Relaxed structures: Cmcm CaAg(010) on F-43m BP(110)

4 cells of CaAg(010) on 5 of BP(110), with [001] along [001]; the film is strained by +0.5% and −3.6% in the plane and +1.8% along its normal. The learned potential PET-MAD placed the film on the substrate, for up to three pairs of terminations. DFT then relaxed up to 6 Å on each side of the interface, with the rest of the substrate held and the rest of the film rigid, and the same atoms of each slab alone.

The interface (24 Ag, 70 B, 24 Ca and 70 P atoms), relaxed in r2SCAN+rVV10:
188
Lattice="0 4.527 0 -16.0052 0 0 0 0 51.2" pbc="T T F"
P -12.804 1.087 6.889
P -9.603 1.087 6.889
P -6.402 1.087 6.889
P -3.201 1.087 6.889
P 0 1.087 6.889
B -14.404 2.029 7.36
B -11.203 2.029 7.36
B -8.002 2.029 7.36
B -4.801 2.029 7.36
B -1.599 2.029 7.36
B -12.804 0.004 8.607
B -9.603 0.004 8.607
B -6.402 0.004 8.607
B -3.201 0.004 8.607
B 0 0.004 8.607
P -14.405 3.427 8.63
P -11.204 3.427 8.63
P -8.002 3.427 8.63
P -4.801 3.427 8.63
P -1.6 3.427 8.63
P -12.803 1.128 10.227
P -9.602 1.128 10.227
P -6.401 1.128 10.227
P -3.2 1.128 10.227
P 0.001 1.128 10.227
B -14.404 2.262 10.24
B -11.203 2.262 10.24
B -8.002 2.262 10.24
B -4.801 2.262 10.24
B -1.599 2.262 10.24
B -12.804 0 11.834
B -9.603 0 11.834
B -6.402 0 11.834
B -3.201 0 11.834
B 0 0 11.834
P -14.405 3.395 11.834
P -11.204 3.395 11.834
P -8.003 3.395 11.834
P -4.802 3.395 11.834
P -1.601 3.395 11.834
P -12.804 1.132 13.434
P -9.603 1.132 13.434
P -6.402 1.132 13.434
P -3.201 1.132 13.434
P 0 1.132 13.434
B -14.405 2.264 13.434
B -11.204 2.264 13.434
B -8.003 2.264 13.434
B -4.802 2.264 13.434
B -1.601 2.264 13.434
B -12.804 0 15.035
B -9.603 0 15.035
B -6.402 0 15.035
B -3.201 0 15.035
B 0 0 15.035
P -14.405 3.395 15.035
P -11.204 3.395 15.035
P -8.003 3.395 15.035
P -4.802 3.395 15.035
P -1.601 3.395 15.035
P -12.804 1.132 16.635
P -9.603 1.132 16.635
P -6.402 1.132 16.635
P -3.201 1.132 16.635
P 0 1.132 16.635
B -14.405 2.264 16.635
B -11.204 2.264 16.635
B -8.003 2.264 16.635
B -4.802 2.264 16.635
B -1.601 2.264 16.635
B -12.804 0 18.236
B -9.603 0 18.236
B -6.402 0 18.236
B -3.201 0 18.236
B 0 0 18.236
P -14.405 3.395 18.236
P -11.204 3.395 18.236
P -8.003 3.395 18.236
P -4.802 3.395 18.236
P -1.601 3.395 18.236
P -12.804 1.132 19.836
P -9.603 1.132 19.836
P -6.402 1.132 19.836
P -3.201 1.132 19.836
P 0 1.132 19.836
B -14.405 2.264 19.836
B -11.204 2.264 19.836
B -8.003 2.264 19.836
B -4.802 2.264 19.836
B -1.601 2.264 19.836
B -12.804 0 21.437
B -9.603 0 21.437
B -6.402 0 21.437
B -3.201 0 21.437
B 0 0 21.437
P -14.405 3.395 21.437
P -11.204 3.395 21.437
P -8.003 3.395 21.437
P -4.802 3.395 21.437
P -1.601 3.395 21.437
P -16.001 1.133 23.038
P -6.406 1.133 23.038
P -3.201 1.131 23.029
B -14.4 2.267 23.041
B -11.203 2.272 23.047
B -8.006 2.267 23.041
B -4.805 2.256 23.029
B -1.597 2.256 23.028
P -12.802 1.136 23.051
P -9.605 1.136 23.052
P -4.804 3.383 24.635
P -1.598 3.382 24.635
B -6.402 4.517 24.628
B -3.2 4.496 24.599
B 0.001 4.516 24.626
B -12.803 0.014 24.662
B -9.604 0.014 24.663
P -14.401 3.402 24.654
P -11.204 3.41 24.663
P -8.006 3.402 24.655
P -3.201 1.102 26.213
B -4.793 2.207 26.197
B -1.609 2.205 26.196
B -14.412 2.25 26.231
B -7.996 2.252 26.232
P -6.398 1.128 26.253
P -0.005 1.127 26.251
P -12.805 1.16 26.294
P -9.602 1.161 26.295
B -11.204 2.28 26.254
B -3.201 4.287 27.558
B -6.378 4.377 27.666
B -0.025 4.371 27.659
B -12.824 4.495 27.81
B -9.585 4.5 27.815
P -4.81 3.341 27.874
P -1.594 3.338 27.875
P -14.394 3.416 27.886
P -11.203 3.445 27.904
P -8.015 3.418 27.887
Ca -3.22 1.494 29.617
Ca -15.134 1.347 29.677
Ca -11.219 1.282 29.691
Ca -7.313 1.341 29.678
Ag -13.202 3.663 30.47
Ag -9.242 3.661 30.47
Ag -5.215 3.672 30.531
Ag -1.224 3.67 30.535
Ag -13.203 1.406 32.214
Ag -9.241 1.407 32.215
Ag -5.23 1.386 32.208
Ag -1.21 1.385 32.209
Ca -15.204 3.656 32.981
Ca -11.222 3.664 32.987
Ca -7.239 3.657 32.981
Ca -3.221 3.653 32.985
Ca -13.223 1.4 35.456
Ca -9.222 1.4 35.456
Ca -5.22 1.4 35.456
Ca -1.219 1.4 35.456
Ag -15.223 3.664 36.243
Ag -11.222 3.664 36.243
Ag -7.221 3.664 36.243
Ag -3.22 3.664 36.243
Ag -15.224 1.4 37.94
Ag -11.223 1.4 37.94
Ag -7.221 1.4 37.94
Ag -3.22 1.4 37.94
Ca -13.223 3.663 38.728
Ca -9.222 3.663 38.728
Ca -5.221 3.663 38.728
Ca -1.219 3.663 38.728
Ca -15.226 1.399 41.156
Ca -11.225 1.399 41.156
Ca -7.223 1.399 41.156
Ca -3.222 1.399 41.156
Ag -13.222 3.663 41.93
Ag -9.221 3.663 41.93
Ag -5.22 3.663 41.93
Ag -1.218 3.663 41.93
Ag -13.224 1.401 43.596
Ag -9.223 1.401 43.596
Ag -5.222 1.401 43.596
Ag -1.22 1.401 43.596
Ca -15.222 3.664 44.391
Ca -11.22 3.664 44.391
Ca -7.219 3.664 44.391
Ca -3.218 3.664 44.391

The strained slab of Cmcm CaAg(010) alone (24 Ag and 24 Ca atoms), relaxed in r2SCAN+rVV10:
48
Lattice="0 4.527 0 -16.0052 0 0 0 0 28" pbc="T T F"
Ca -15.223 1.442 6.615
Ca -11.222 1.442 6.615
Ca -7.22 1.442 6.615
Ca -3.219 1.442 6.615
Ag -13.223 3.706 7.431
Ag -9.222 3.706 7.431
Ag -5.22 3.706 7.431
Ag -1.219 3.706 7.431
Ag -13.223 1.443 9.103
Ag -9.222 1.443 9.103
Ag -5.22 1.443 9.103
Ag -1.219 1.443 9.103
Ca -15.224 3.706 9.923
Ca -11.222 3.706 9.923
Ca -7.221 3.706 9.923
Ca -3.22 3.706 9.923
Ca -13.223 1.444 12.364
Ca -9.221 1.444 12.364
Ca -5.22 1.444 12.364
Ca -1.219 1.444 12.364
Ag -15.223 3.707 13.152
Ag -11.222 3.707 13.152
Ag -7.221 3.707 13.152
Ag -3.219 3.707 13.152
Ag -15.224 1.444 14.849
Ag -11.222 1.444 14.849
Ag -7.221 1.444 14.849
Ag -3.22 1.444 14.849
Ca -13.223 3.707 15.636
Ca -9.222 3.707 15.636
Ca -5.22 3.707 15.636
Ca -1.219 3.707 15.636
Ca -15.225 1.443 18.064
Ca -11.224 1.443 18.064
Ca -7.223 1.443 18.064
Ca -3.221 1.443 18.064
Ag -13.222 3.707 18.838
Ag -9.22 3.707 18.838
Ag -5.219 3.707 18.838
Ag -1.218 3.707 18.838
Ag -13.224 1.444 20.505
Ag -9.223 1.444 20.505
Ag -5.221 1.444 20.505
Ag -1.22 1.444 20.505
Ca -15.221 3.708 21.3
Ca -11.22 3.708 21.3
Ca -7.219 3.708 21.3
Ca -3.217 3.708 21.3
